Relaxed structures: amorphous SiO2/HfO2 with an oxide layer of 50% Ba and 50% Ge

Each slab has the added oxide between SiO2 below and HfO2 above. Learned potentials melted, quenched and relaxed it. DFT then relaxed only its middle, for up to 12 steps.

A slab (Ba4Ge4Hf24O108Si24), relaxed in r2SCAN:
164
Lattice="10.5 0 0 0 10.5 0 0 0 29" pbc="T T F"
O 9.89 1.242 5.127
O 2.17 0.05 5.168
O 4.675 0.869 5.193
O 7.197 1.579 5.37
O 4.207 8.718 5.529
O 5.341 3.475 5.648
Si 0.76 0.581 5.82
Si 3.661 10.243 5.798
Si 5.706 1.906 5.913
O 4.379 6.017 5.907
O 2.787 3.875 6.009
Si 8.631 1.666 6.12
Si 4.265 4.461 6.362
Si 4.683 7.5 6.52
O 0.191 9.733 6.527
O 1.183 1.843 6.746
O 8.65 3.185 6.709
O 0.354 4.46 6.678
O 6.298 7.531 6.781
Si 1.56 3.396 6.957
O 8.454 5.859 7.084
Si 9.352 4.511 7.313
O 8.646 0.603 7.363
O 3.704 10.429 7.423
O 5.608 1.663 7.53
Si 7.62 7.162 7.668
O 8.622 8.437 7.665
Si 9.533 9.768 7.669
O 3.813 7.754 7.876
O 4.452 4.374 7.986
Si 4.726 0.668 8.453
O 2.054 3.38 8.502
O 9.582 4.357 8.909
Si 3.591 3.408 9.057
O 10.256 9.804 9.125
O 7.102 7.072 9.194
O 3.978 1.84 9.31
Si 3.287 7.568 9.405
O 5.535 10.166 9.368
O 2.171 8.709 9.475
O 2.643 6.285 10.189
O 4.668 7.635 10.241
Si 0.929 9.475 10.195
O 8.424 2.463 10.425
Si 9.578 3.641 10.357
O 3.747 4.061 10.506
Si 6.236 7.511 10.479
O 1.6 0.366 10.698
O 0.521 3.156 10.895
Si 5.622 10.259 10.996
O 6.508 8.898 11.288
O 6.646 0.901 11.45
Si 3.192 5.311 11.39
O 4.129 0.046 11.536
O 6.706 6.41 11.54
O 0.411 8.615 11.467
O 8.851 4.432 11.633
Si 7.764 3.153 11.781
O 6.288 3.821 11.786
Si 2.627 0.552 11.941
Si 1.317 3.272 12.315
O 2.024 4.733 12.345
O 2.491 2.124 12.399
Si 6.06 5.266 12.477
O 4.451 5.562 12.451
Si 7.309 0.685 12.954
O 7.818 2.263 13.142
O 2.546 7.358 13.054
Ge 1.331 8.552 13.081
Ba 8.608 7.656 13.238
O 2.131 10.167 13.183
O 8.511 10.233 13.294
O 0.349 3.235 13.608
O 5.968 0.101 13.704
O 6.768 5.472 13.907
O 0.11 8.682 14.265
O 9.425 5.481 14.533
Si 10.354 4.155 14.91
Ba 3.691 6.34 15.098
Ge 5.87 9.817 15.328
O 4.103 9.959 15.252
Ge 7.839 4.784 15.374
Ba 9.574 0.537 15.494
Ba 4.34 2.252 15.496
O 9.052 3.361 15.541
O 6.416 8.194 15.621
O 1.163 4.338 15.842
O 6.34 3.925 15.902
O 1.672 0.651 15.993
O 2.072 8.02 16.033
Ge 2.563 9.672 15.999
O 6.555 0.721 16.092
O 7.85 5.743 16.922
O 2.699 2.562 17.711
O 2.736 5.955 17.66
O 7.998 9.567 17.703
O 0.156 2.45 17.839
O 0.214 6.061 17.843
O 5.461 6.068 17.787
Hf 6.679 7.791 17.821
O 0.274 9.529 17.831
O 5.45 9.464 17.816
O 2.812 9.682 17.787
O 7.86 2.448 17.876
O 5.34 2.454 17.868
Hf 6.644 4.168 17.971
Hf 1.446 4.267 17.972
Hf 1.486 7.677 18.051
Hf 6.769 0.738 18.181
Hf 1.498 0.869 18.199
O 8.193 7.569 19.164
Hf 9.296 2.516 19.324
Hf 4.095 6.015 19.298
Hf 9.353 9.469 19.27
Hf 4.014 2.57 19.37
O 8.184 4.398 19.352
Hf 9.417 5.985 19.358
Hf 4.151 9.512 19.37
O 2.908 4.303 19.523
O 2.943 7.768 19.465
O 8.245 0.706 19.616
O 2.948 0.81 19.625
O 0.227 4.238 19.736
O 5.455 4.272 19.736
O 5.503 7.787 19.732
O 5.48 0.707 19.801
O 0.216 0.752 19.794
O 0.207 7.771 19.787
O 4.338 2.506 21.448
O 9.589 2.499 21.444
O 9.582 6.009 21.445
O 4.329 9.512 21.449
O 9.579 9.51 21.442
O 4.331 6.015 21.452
O 1.616 2.507 21.636
O 6.865 2.507 21.636
O 1.609 6.009 21.643
O 6.857 6.01 21.645
O 1.607 9.51 21.643
O 6.856 9.508 21.644
Hf 0.494 0.759 21.928
Hf 5.744 0.759 21.931
Hf 0.5 4.255 21.927
Hf 5.749 4.256 21.932
Hf 0.494 7.76 21.929
Hf 5.742 7.761 21.937
Hf 3.081 2.507 23.03
Hf 8.333 2.504 23.027
Hf 3.08 6.009 23.034
Hf 8.332 6.007 23.029
Hf 3.077 9.51 23.033
Hf 8.33 9.508 23.029
O 4.372 0.76 23.405
O 9.623 0.754 23.402
O 4.376 4.258 23.401
O 9.627 4.253 23.395
O 4.371 7.764 23.409
O 9.623 7.759 23.399
O 1.93 0.762 23.458
O 7.182 0.76 23.457
O 1.936 4.256 23.456
O 7.188 4.255 23.457
O 1.93 7.76 23.456
O 7.183 7.758 23.459

A slab (Ba4Ge4Hf24O108Si24), relaxed in r2SCAN:
164
Lattice="10.5 0 0 0 10.5 0 0 0 29" pbc="T T F"
O 2.688 8.373 5.044
O 8.114 7.74 5.141
O 5.634 8.903 5.083
O 8.917 5.226 5.376
O 0.233 7.231 5.365
O 9.83 2.774 5.588
O 2.514 5.866 5.714
Si 4.132 8.754 5.746
O 7.098 3.295 5.792
Si 9.237 6.753 5.804
O 1.936 1.716 5.864
Si 1.753 7.309 5.891
Si 7.04 8.724 5.888
O 4.945 4.82 6.034
O 4.581 2.198 6.053
Si 8.638 3.799 6.089
O 7.721 10.191 6.107
Si 0.407 1.832 6.415
O 3.812 10.216 6.354
O 10.269 0.332 6.46
Si 5.612 3.394 6.457
Si 3.354 1.25 6.565
Si 3.883 5.871 6.609
O 4.424 7.41 6.634
Si 8.854 0.055 7.219
O 9.16 6.843 7.427
O 6.888 8.104 7.409
O 1.863 7.658 7.511
O 8.757 3.938 7.716
O 0.353 2.418 7.954
O 3.043 1.366 8.133
O 8.46 1.379 8.069
O 5.71 3.415 8.062
O 3.432 5.638 8.164
Si 8.254 7.881 8.281
O 9.001 9.326 8.264
Si 9.342 2.672 8.547
Si 2.546 6.866 8.789
O 1.247 6.282 9.589
Si 3.167 1.509 9.73
Si 5.556 3.483 9.703
O 7.823 7.49 9.749
O 3.398 7.69 9.9
O 4.167 2.745 10.064
O 9.431 2.695 10.123
O 8.253 4.965 10.243
O 3.897 0.174 10.301
O 5.473 4.946 10.435
O 6.85 2.818 10.493
O 1.776 1.624 10.594
Si 8.28 3.489 10.916
Si 8.249 6.439 10.867
Si 0.752 6.244 11.122
O 9.746 6.806 11.346
Si 3.352 7.581 11.528
O 0.772 4.724 11.632
Si 5.664 5.546 11.945
Si 4.104 10.488 11.893
O 7.074 6.454 12.004
O 1.85 7.111 11.975
Si 1.514 1.285 12.193
O 4.4 6.53 12.15
O 5.62 0.246 12.272
O 3.678 8.965 12.268
O 8.916 3.648 12.385
O 0.595 0.01 12.544
O 8.506 10.441 12.465
O 3.051 0.946 12.716
Si 10.486 3.949 12.828
O 0.835 2.548 12.97
O 5.764 4.541 13.175
Ge 7.05 0.508 13.253
Si 9.8 9.886 13.379
O 7.082 2.216 13.569
O 9.93 8.334 13.651
O 10.385 4.752 14.187
Ge 6.314 3.461 14.544
O 6.829 9.984 14.624
Ba 8.195 6.638 14.678
O 9.602 0.136 14.849
Ba 1.511 6.85 14.925
O 4.793 2.771 15.124
O 7.303 4.391 15.578
Ba 4.293 10.254 15.614
Ba 10.103 2.636 15.837
O 2.553 4.666 16.048
Ge 8.201 10.231 15.965
O 2.46 1.678 16.127
Ge 3.388 3.156 16.123
O 2.632 8.531 16.174
O 7.677 1.383 16.265
O 7.975 8.522 16.278
O 1.035 6.637 17.759
O 8.907 10.298 17.838
O 3.684 3.186 17.893
O 8.795 6.523 17.937
O 6.303 6.606 17.925
O 1.099 3.162 18.003
O 6.33 3.163 18.036
O 8.859 3.208 18.022
O 6.352 10.109 17.962
O 1.093 10.224 17.957
O 3.619 10.264 18.042
O 3.532 6.631 18.06
Hf 2.291 8.43 18.135
Hf 2.208 1.364 18.348
Hf 7.459 1.456 18.337
Hf 7.459 4.878 18.34
Hf 2.231 5.014 18.264
Hf 7.471 8.281 18.279
Hf 10.149 6.673 19.438
Hf 4.888 6.654 19.514
Hf 4.946 10.115 19.541
Hf 10.168 10.158 19.464
Hf 4.93 3.159 19.559
Hf 10.178 3.189 19.552
O 0.746 8.387 19.614
O 0.769 4.977 19.717
O 0.747 1.409 19.79
O 5.991 1.388 19.791
O 6.032 4.92 19.801
O 6.024 8.361 19.758
O 3.477 4.839 19.927
O 3.503 8.441 19.919
O 8.74 8.427 19.877
O 8.737 1.399 19.951
O 3.466 1.508 19.959
O 8.721 4.901 19.969
O 4.625 3.171 21.626
O 9.876 3.163 21.628
O 4.631 6.663 21.626
O 9.879 6.666 21.625
O 4.629 10.161 21.629
O 9.879 10.163 21.628
O 2.1 3.164 21.823
O 7.35 3.165 21.822
O 2.106 6.666 21.818
O 7.355 6.666 21.825
O 2.103 10.165 21.823
O 7.353 10.164 21.82
Hf 3.216 1.415 22.112
Hf 8.467 1.415 22.112
Hf 3.218 4.916 22.11
Hf 8.466 4.915 22.111
Hf 3.222 8.416 22.112
Hf 8.471 8.415 22.113
Hf 0.63 3.163 23.212
Hf 5.879 3.165 23.209
Hf 0.636 6.665 23.207
Hf 5.884 6.664 23.212
Hf 0.634 10.162 23.212
Hf 5.887 10.163 23.21
O 1.779 1.414 23.639
O 4.59 1.42 23.581
O 7.03 1.413 23.635
O 9.839 1.415 23.585
O 1.78 4.915 23.633
O 4.587 4.918 23.586
O 7.029 4.913 23.636
O 9.839 4.918 23.582
O 1.786 8.413 23.635
O 4.595 8.414 23.586
O 7.036 8.416 23.637
O 9.845 8.416 23.585

A slab (Ba4Ge4Hf24O108Si24), relaxed in r2SCAN:
164
Lattice="10.5 0 0 0 10.5 0 0 0 29" pbc="T T F"
O 8.064 9.692 5.014
O 6.904 7.275 5.255
O 8.141 2.042 5.455
O 1.685 6.778 5.525
O 9.667 7.594 5.529
O 1.143 9.414 5.519
O 4.306 6.373 5.651
Si 8.178 8.204 5.719
O 1.596 1.596 5.833
O 2.412 4.269 5.893
Si 8.206 0.493 6.009
Si 0.683 7.931 6.053
O 10.346 3.455 6.207
Si 2.838 5.842 6.178
Si 5.647 7.048 6.307
Si 0.858 0.258 6.401
O 9.749 0.4 6.523
Si 1.409 3.101 6.466
Si 8.802 3.103 6.532
O 8.108 4.556 6.707
O 5.395 8.51 7.037
O 6.993 0.261 7.104
O 7.948 8.412 7.34
O 6.148 6.028 7.455
O 0.767 7.976 7.683
O 2.857 6.079 7.772
Si 6.639 9.309 7.772
O 8.52 2.298 7.928
O 1.36 10.481 7.923
Si 7.375 5.182 8.024
O 1.627 2.932 8.053
Si 0.899 9.18 8.774
O 6.852 3.969 8.958
O 8.292 6.057 9.032
Si 7.754 2.662 9.329
Si 3.278 5.758 9.278
O 6.389 9.378 9.346
Si 2.27 3.024 9.494
O 3.418 4.161 9.505
O 4.675 6.465 9.681
O 10.194 9.522 9.808
O 6.671 1.646 9.976
O 2.936 1.66 10.025
O 1.953 9.081 10.032
O 0.998 3.401 10.411
O 2.201 6.24 10.41
O 8.91 2.845 10.48
Si 8.243 6.342 10.649
O 8.073 7.963 10.841
Si 6.821 8.944 10.837
Si 10.357 2.523 11.13
Si 0.861 9.9 11.083
O 0.196 0.962 11.208
Si 5.296 6.564 11.166
O 6.717 5.805 11.254
Si 6.36 1.275 11.533
O 9.307 5.651 11.543
O 5.551 8.141 11.533
Si 3.14 1.251 11.579
O 4.75 1.017 11.806
O 7.016 10.261 11.756
Si 2.533 6.102 11.976
O 2.342 10.423 12.003
O 4.177 5.982 12.207
O 0.185 9.106 12.416
O 7.017 2.18 12.64
O 2.653 2.45 12.551
O 10.472 2.99 12.726
O 1.866 4.88 12.737
O 2.17 7.411 12.861
Si 1.515 3.366 13.29
Ba 8.087 4.43 13.379
Si 0.849 8.122 13.503
Ba 4.481 9.691 13.903
Ba 8.733 0.577 14.018
O 10.338 6.984 14.053
O 7.009 9.35 14.696
O 1.635 3.425 14.844
O 1.531 8.912 14.762
O 7.734 6.662 15.223
Ba 3.075 5.363 15.332
O 7.844 2.638 15.391
O 2.942 0.633 15.601
Ge 9.481 6.638 15.56
Ge 6.828 8.094 15.835
O 5.056 7.735 15.946
O 5.451 1.139 16.006
Ge 1.571 10.139 16.018
Ge 6.297 2.666 16.091
O 5.23 4.083 16.084
O 9.848 5.023 16.084
O 0.06 0.457 16.296
O 9.835 7.967 16.588
Hf 4.028 0.713 17.374
O 2.517 9.517 17.421
O 7.15 8.337 17.556
O 3.625 5.923 17.82
O 3.709 2.649 17.927
O 1.017 2.652 17.898
O 6.403 2.792 17.91
Hf 10.348 4.378 17.979
O 0.977 6.132 17.995
Hf 4.843 7.663 18.027
O 6.095 6.01 18.08
O 5.175 9.727 18.192
Hf 10.161 1.058 18.258
Hf 4.925 4.302 18.268
Hf 10.009 7.656 18.555
O 0.203 9.581 18.58
O 9.123 2.901 18.739
O 9.007 5.739 18.727
O 8.275 0.533 18.784
Hf 6.955 9.584 19.343
O 3.146 0.712 19.368
O 3.294 7.907 19.414
Hf 2.299 2.619 19.509
Hf 2.31 6.052 19.517
Hf 2.025 9.534 19.509
Hf 7.376 2.372 19.559
Hf 7.328 6.271 19.604
O 8.443 8.063 19.734
O 3.497 4.338 19.805
O 0.896 4.359 19.92
O 0.736 1.039 20.006
O 6.353 4.285 19.971
O 5.92 7.806 19.968
O 6.131 0.851 20.082
O 0.887 7.682 20.074
O 2.011 2.591 21.662
O 7.267 2.587 21.67
O 2.016 6.086 21.662
O 7.267 6.081 21.667
O 2.011 9.584 21.661
O 7.261 9.59 21.669
O 4.737 2.587 21.855
O 9.987 2.591 21.866
O 4.739 6.087 21.864
O 9.988 6.09 21.859
O 4.735 9.589 21.864
O 9.981 9.587 21.854
Hf 0.597 0.837 22.142
Hf 0.602 4.341 22.147
Hf 0.601 7.84 22.144
Hf 5.852 0.839 22.153
Hf 5.854 4.336 22.15
Hf 5.849 7.838 22.15
Hf 3.264 2.586 23.246
Hf 3.263 6.086 23.25
Hf 3.261 9.587 23.249
Hf 8.515 2.588 23.257
Hf 8.517 6.087 23.252
Hf 8.515 9.586 23.251
O 1.964 0.837 23.615
O 7.217 0.841 23.629
O 1.966 4.342 23.625
O 7.218 4.337 23.628
O 1.968 7.839 23.619
O 7.22 7.837 23.62
O 4.406 0.841 23.674
O 9.659 0.833 23.67
O 4.408 4.333 23.669
O 9.661 4.342 23.675
O 4.409 7.836 23.674
O 9.662 7.84 23.672

A slab (Ba4Ge4Hf24O108Si24), relaxed in r2SCAN:
164
Lattice="10.5 0 0 0 10.5 0 0 0 30" pbc="T T F"
O 3.106 8.949 5.47
O 0.48 10.253 5.499
O 5.95 8.423 5.621
O 4.925 0.256 5.95
Si 4.584 9.181 6.148
O 8.492 9.428 6.058
O 8.967 1.576 6.199
Si 1.683 9.349 6.193
O 7.892 6.78 6.296
Si 9.61 0.079 6.377
Si 7.364 8.308 6.465
O 0.907 7.991 6.586
O 6.48 2.259 6.713
O 8.209 4.13 6.889
O 10.202 5.732 7.009
Si 8.014 2.541 7.121
Si 5.309 1.259 7.154
Si 8.597 5.654 7.24
O 3.987 2.076 7.523
O 2.145 10.183 7.505
Si 0.682 6.831 7.665
O 4.511 8.769 7.742
O 10.131 0.107 7.935
O 2.105 6.207 8.036
O 7.072 8.589 8.049
O 5.833 0.377 8.417
Si 1.116 0.447 8.498
O 1.533 2.036 8.483
O 8.243 2.182 8.693
Si 3.064 2.583 8.721
Si 5.747 9.278 8.687
O 3.358 4.165 8.789
O 8.265 6.064 8.79
O 0.012 7.313 9.069
Si 2.675 5.5 9.356
Si 9.073 7.16 9.768
O 3.88 6.498 9.947
O 0.949 10.119 9.899
O 8.828 8.791 9.986
O 3.458 1.859 10.115
O 5.221 8.838 10.112
Si 8.103 1.728 10.265
O 6.786 0.833 10.604
O 1.754 5.208 10.632
Si 9.995 9.798 10.609
O 9.349 0.783 10.754
Si 4.804 7.435 10.831
O 8.045 2.977 11.298
O 9.385 6.614 11.268
O 6.305 6.978 11.376
Si 3.311 1.482 11.696
O 4.497 0.378 11.996
Si 6.111 0.445 12.022
O 10.358 9.033 12.024
O 1.957 0.908 12.271
Si 1.955 5.458 12.267
Si 10.254 7.42 12.395
O 4.419 8.002 12.377
O 3.709 2.816 12.511
O 6.017 4.125 12.535
O 1.347 7.005 12.482
O 6.657 9.494 12.501
O 3.585 5.389 12.621
Si 6.074 8.001 12.662
Si 7.27 3.078 12.775
O 6.573 1.585 13.065
Si 4.486 4.085 13.082
O 1.127 4.486 13.139
Ba 0.194 2.428 13.688
O 9.539 7.209 13.815
Ba 2.297 9.53 13.927
O 8.252 3.257 13.986
O 6.586 7.463 14.072
O 4.593 4.017 14.695
Ge 8.225 7.964 14.731
O 8.539 9.59 14.909
O 1.691 0.978 15.486
O 4.852 1.275 15.926
O 7.929 6.762 16.009
Ba 7.891 1.285 16.051
Ge 4.655 3.047 16.206
Ba 5.184 6.314 16.406
O 10.191 2.658 16.65
O 3.419 9.159 16.634
O 6.192 3.626 16.829
Ge 4.743 10.258 16.841
Ge 0.811 1.263 16.921
O 3.273 3.767 16.925
O 6.309 9.483 16.893
O 10.139 10.484 17.241
O 9.771 5.455 17.543
Si 8.509 6.399 17.457
O 8.568 7.827 18.31
O 1.497 2.247 18.352
Hf 10.241 3.663 18.438
O 7.394 5.667 18.402
O 1.263 7.804 18.626
O 4.683 10.42 18.643
O 8.285 2.905 18.69
O 4.841 7.836 18.701
O 4.818 2.538 18.755
O 4.732 5.124 18.756
O 1.501 10.274 18.816
O 1.392 4.852 18.865
Hf 10.162 9.219 18.902
O 8.197 10.374 18.934
Hf 3.116 3.77 18.998
Hf 6.45 3.773 18.962
Hf 3.006 8.894 19
Hf 6.569 9.1 19.02
Hf 8.406 1.382 20.244
O 10.215 2.354 20.171
Hf 1.203 6.386 20.193
Hf 1.381 1.154 20.268
Hf 4.794 1.198 20.301
Hf 4.817 6.439 20.272
Hf 8.349 6.42 20.313
O 3.003 7.498 20.444
O 6.691 7.604 20.393
O 9.99 7.622 20.427
O 3.015 2.326 20.5
O 6.588 2.284 20.474
O 9.911 5.056 20.58
O 3.123 5.033 20.722
O 6.561 5.017 20.706
O 3.139 10.223 20.697
O 6.308 10.224 20.681
O 10.117 10.341 20.651
O 1.291 0.927 22.352
O 4.792 0.927 22.356
O 8.292 0.928 22.355
O 1.293 6.179 22.361
O 4.792 6.175 22.358
O 8.296 6.179 22.358
O 4.795 3.648 22.552
O 1.296 3.652 22.551
O 8.296 3.652 22.555
O 1.296 8.9 22.554
O 4.796 8.898 22.55
O 8.294 8.9 22.552
Hf 3.046 4.766 22.841
Hf 6.545 4.764 22.84
Hf 10.045 4.767 22.843
Hf 3.046 10.013 22.836
Hf 6.546 10.015 22.839
Hf 10.044 10.015 22.837
Hf 1.295 2.177 23.938
Hf 4.794 2.176 23.942
Hf 8.295 2.177 23.941
Hf 1.294 7.429 23.946
Hf 4.794 7.428 23.942
Hf 8.294 7.428 23.943
O 3.044 0.881 24.306
O 6.545 0.881 24.313
O 10.044 0.882 24.308
O 3.046 6.132 24.314
O 6.545 6.132 24.312
O 10.044 6.133 24.317
O 3.045 3.323 24.366
O 6.543 3.322 24.367
O 10.047 3.322 24.365
O 3.046 8.574 24.366
O 6.543 8.573 24.366
O 10.044 8.576 24.365

A slab (Ba4Ge4Hf24O108Si24), relaxed in r2SCAN:
164
Lattice="10.5 0 0 0 10.5 0 0 0 29" pbc="T T F"
O 5.563 3.87 5.042
O 8.309 4.967 5.056
O 2.836 3.386 5.276
O 0.028 6.51 5.315
O 0.514 9.245 5.431
O 0.252 3.848 5.539
O 1.137 1.319 5.733
Si 7.028 4.199 5.743
Si 9.777 5.136 5.777
O 6.629 0.207 5.936
Si 4.324 3.213 5.918
O 9.182 0.542 5.955
O 4.456 1.588 6.046
O 7.637 2.713 5.952
Si 1.472 2.885 6.012
Si 0.607 7.782 6.145
O 4.326 9.26 6.095
Si 0.201 0.11 6.266
Si 5.103 0.162 6.488
Si 7.81 1.194 6.451
O 2.194 7.564 6.463
O 6.644 5.121 7.038
Si 3.623 8.075 7.034
O 4.559 6.758 7.248
O 4.365 4.037 7.34
O 9.522 5.233 7.365
O 10.154 7.907 7.469
O 1.792 2.909 7.604
Si 5.218 5.362 7.807
O 0.399 10.289 7.888
O 5.194 0.178 8.095
O 7.838 1.337 8.053
O 3.38 8.829 8.46
O 1.163 5.576 8.575
Si 10.381 8.952 8.701
Si 1.461 3.943 8.82
Si 10.034 5.299 8.899
O 8.751 9.038 8.977
Si 4.688 9.591 9.148
O 10.414 3.761 9.4
O 5.378 5.225 9.375
O 5.978 8.604 9.494
Si 8.238 1.296 9.633
O 2.628 3.974 9.95
O 0.695 8.408 9.967
Si 7.482 9.117 9.962
O 9.2 6.072 10.129
O 9.683 0.982 10.175
O 7.255 0.143 10.333
O 7.5 2.609 10.294
O 4.151 10.476 10.362
Si 5.555 5.192 10.963
Si 2.676 4.926 11.26
O 1.687 6.233 11.303
O 6.735 6.208 11.257
O 8.077 8.304 11.263
Si 8.248 6.695 11.374
Si 1.344 7.87 11.365
O 4.102 5.602 11.558
O 2.625 8.835 11.624
Si 3.297 10.313 11.687
Si 6.888 2.59 11.783
O 5.865 3.846 11.764
O 2.225 1.072 11.853
O 5.979 1.36 12.327
Ba 9.88 0.053 12.514
O 2.221 3.891 12.461
O 0.416 8.018 12.639
O 8.169 2.708 12.811
O 8.658 6.377 12.934
Si 2.296 2.288 12.982
O 4.184 10.317 13.011
O 3.781 2.206 13.646
Si 5.1 1.154 13.715
Ba 0.609 5.739 13.868
O 1.05 2.121 13.956
O 7.838 0.28 14.227
Ge 7.845 2.042 14.441
O 6.132 2.428 14.611
Ge 8.002 6.65 14.634
O 6.255 6.628 14.732
O 5.205 0.199 15.081
Ba 2.852 9.246 15.107
O 8.85 5.312 15.343
O 3.586 6.77 15.315
O 8.329 8.264 15.294
O 0.343 10.18 15.332
O 9.181 2.419 15.439
Ba 4.301 3.967 15.535
Hf 6.878 9.768 15.715
Hf 0.479 1.679 16.017
Ge 5.104 6.936 16.104
O 0.14 7.043 16.144
O 2.556 2.136 16.209
Hf 10.098 8.88 16.723
O 5.44 8.524 16.862
O 7.679 0.282 17.038
O 0.44 3.547 17.134
Hf 9.959 5.355 17.126
O 5.328 5.642 17.231
O 2.638 10.366 17.361
Ge 3.464 1.432 17.611
O 10.341 0.611 17.691
O 4.553 2.891 17.913
O 1.037 8.608 18.149
O 8.656 8.671 18.149
O 1.23 5.726 18.233
O 8.477 5.82 18.218
O 4.851 0.52 18.483
Hf 8.365 0.204 18.985
O 2.228 1.883 18.962
Hf 1.406 3.793 19.023
O 3.641 7.273 18.976
Hf 4.907 8.945 19.019
Hf 1.376 -0.001 19.091
O 7.363 1.891 19.199
Hf 4.938 5.657 19.228
Hf 1.548 7.195 19.509
O 6.192 7.246 19.453
Hf 5.564 2.234 19.565
Hf 8.306 7.21 19.553
O 10.256 4.113 19.845
O 6.224 4.219 19.793
O 3.177 4.582 19.794
O 6.723 9.7 19.782
O 3.062 9.547 19.855
O 10.089 10.077 19.907
O 10.187 7.303 20.065
O 1.396 0.595 21.417
O 4.901 0.592 21.416
O 8.399 0.596 21.417
O 1.405 5.845 21.43
O 4.904 5.844 21.43
O 8.406 5.849 21.436
O 1.4 3.318 21.622
O 4.903 3.317 21.619
O 8.402 3.321 21.625
O 1.404 8.565 21.614
O 4.902 8.563 21.615
O 8.403 8.568 21.622
Hf 3.152 4.433 21.91
Hf 6.652 4.435 21.916
Hf 10.153 4.436 21.918
Hf 3.153 9.681 21.896
Hf 6.652 9.681 21.901
Hf 10.154 9.683 21.898
Hf 1.399 1.843 23.005
Hf 4.901 1.843 23.003
Hf 8.399 1.843 23.006
Hf 1.406 7.098 23.012
Hf 4.903 7.097 23.013
Hf 8.405 7.1 23.019
O 3.151 0.55 23.368
O 6.649 0.548 23.373
O 10.148 0.548 23.374
O 3.15 2.991 23.434
O 6.649 2.99 23.438
O 10.15 2.99 23.439
O 3.156 5.801 23.385
O 6.653 5.802 23.39
O 10.161 5.802 23.393
O 3.154 8.246 23.433
O 6.652 8.245 23.434
O 10.157 8.246 23.432

A slab (Ba4Ge4Hf24O108Si24), relaxed in r2SCAN:
164
Lattice="10.5 0 0 0 10.5 0 0 0 29" pbc="T T F"
O 8.124 0.929 5.035
O 9.106 3.44 5.236
O 7.974 6.078 5.179
O 5.513 0.102 5.349
O 0.269 1.223 5.307
O 7.489 8.835 5.253
Si 9.298 1.867 5.673
Si 7.098 10.354 5.697
O 2.879 0.58 5.848
O 4.642 2.486 5.94
Si 7.268 7.373 5.933
Si 8.251 4.642 5.958
O 5.643 7.14 5.973
O 1.047 9.253 6.112
Si 1.318 0.357 6.228
Si 4.408 0.924 6.232
O 6.774 4.021 6.158
O 4.247 4.987 6.195
O 2.831 7.26 6.292
Si 5.257 3.793 6.627
Si 4.265 6.544 6.615
Si 1.547 7.996 7.018
O 7.22 0.104 7.309
O 9.171 1.807 7.294
O 9.016 5.047 7.347
O 0.276 7.023 7.301
O 8.074 7.434 7.366
O 4.71 0.629 7.822
O 1.049 0.831 7.765
Si 9.333 6.546 7.921
O 5.75 8.758 8.126
O 5.366 3.629 8.239
O 4.401 6.579 8.237
Si 10.263 1.562 8.446
O 2.059 8.61 8.426
Si 6.03 10.327 8.363
O 2.837 3.448 8.799
O 0.25 2.973 9.092
Si 5.225 7.607 9.136
Si 4.32 3.393 9.444
O 9.471 0.636 9.522
O 9.316 6.618 9.529
O 6.725 0.121 9.794
Si 1.575 3.518 9.841
Si 2.629 8.828 9.917
O 6.201 6.649 9.992
O 4.23 8.473 10.091
O 4.348 1.985 10.282
Si 8.126 0.698 10.442
O 1.466 5.034 10.418
O 4.449 4.641 10.466
O 2.593 10.357 10.475
O 7.814 2.246 10.76
O 2.002 7.71 10.909
O 1.903 2.451 11.043
O 9.076 4.519 11.115
Si 5.613 5.607 11.137
Si 9.195 6.13 11.069
Si 3.097 1.307 11.157
Si 1.551 6.238 11.545
Si 7.946 3.53 11.72
O 6.581 4.389 11.67
O 8.434 10.328 11.758
O 10.492 6.576 11.899
O 7.982 6.807 11.922
O 4.989 6.35 12.356
O 3.491 1.13 12.678
O 2.278 5.95 12.913
Ba 4.08 8.818 12.881
O 0.423 10.26 13.045
Si 9.354 10.094 13.098
O 8.277 3.072 13.216
Si 7.98 7.376 13.441
Ba 4.176 4.078 13.501
O 9.101 8.532 13.551
O 6.583 8.092 13.827
O 8.742 0.529 14.288
O 8.356 6.173 14.493
Ba 1.249 1.539 14.661
Ge 8.111 2.111 14.691
Ba 0.963 7.736 14.692
O 4.336 7.1 15.078
O 2.599 9.86 15.124
O 6.509 2.054 15.284
Ge 5.773 8.016 15.415
O 5.37 9.712 15.534
O 9.307 2.777 15.76
O 5.361 4.486 15.823
O 2.533 4.119 16.03
Ge 3.856 10.362 16.196
Ge 8.304 6.466 16.254
O 3.909 1.621 16.398
Hf 3.823 5.684 16.492
O 9.491 7.701 16.492
O 6.788 7.294 16.589
O 2.214 7.03 16.82
Hf 5.632 2.813 16.955
O 8.358 5.152 17.412
O 0.675 1.908 17.503
Hf 9.458 3.133 17.745
O 3.665 9.645 17.805
Hf 2.222 3.2 17.878
O 0.598 9.713 17.902
O 7.911 10.265 17.856
O 7.436 2.752 18.004
O 0.586 4.432 17.982
O 4.138 4.019 18.06
O 4.621 6.593 18.078
Hf 9.163 8.75 18.307
Hf 2.05 8.267 18.364
O 5.444 1.55 18.681
O 0.198 7.402 18.906
O 7.911 7.428 19.126
O 2.53 1.636 19.238
Hf 0.632 0.635 19.346
Hf 7.405 0.893 19.306
O 9.407 1.821 19.341
Hf 7.684 5.588 19.444
Hf 4.126 0.301 19.511
Hf 4.101 5.462 19.554
Hf 0.748 5.675 19.577
O 2.509 6.821 19.694
O 2.356 4.321 19.901
O 5.959 4.739 19.998
O 9.388 4.685 19.952
O 2.329 9.682 19.996
O 9.503 9.816 20.005
O 5.926 9.978 20.031
O 0.655 0.497 21.632
O 4.154 0.504 21.629
O 7.655 0.504 21.631
O 0.658 5.747 21.636
O 4.155 5.755 21.633
O 7.654 5.756 21.636
O 0.657 3.221 21.826
O 4.156 3.229 21.829
O 7.659 3.23 21.824
O 0.655 8.471 21.817
O 4.156 8.478 21.831
O 7.654 8.478 21.829
Hf 2.405 4.342 22.119
Hf 5.907 4.347 22.114
Hf 9.409 4.344 22.117
Hf 2.404 9.591 22.11
Hf 5.905 9.594 22.116
Hf 9.406 9.593 22.111
Hf 0.655 1.753 23.217
Hf 4.154 1.756 23.215
Hf 7.656 1.76 23.213
Hf 0.655 7.008 23.215
Hf 4.155 7.006 23.22
Hf 7.655 7.01 23.22
O 2.404 0.461 23.582
O 5.902 0.466 23.585
O 9.404 0.463 23.584
O 2.403 2.903 23.647
O 5.908 2.906 23.639
O 9.406 2.905 23.644
O 2.408 5.714 23.59
O 5.903 5.715 23.588
O 9.406 5.716 23.589
O 2.4 8.156 23.641
O 5.906 8.157 23.648
O 9.409 8.158 23.64
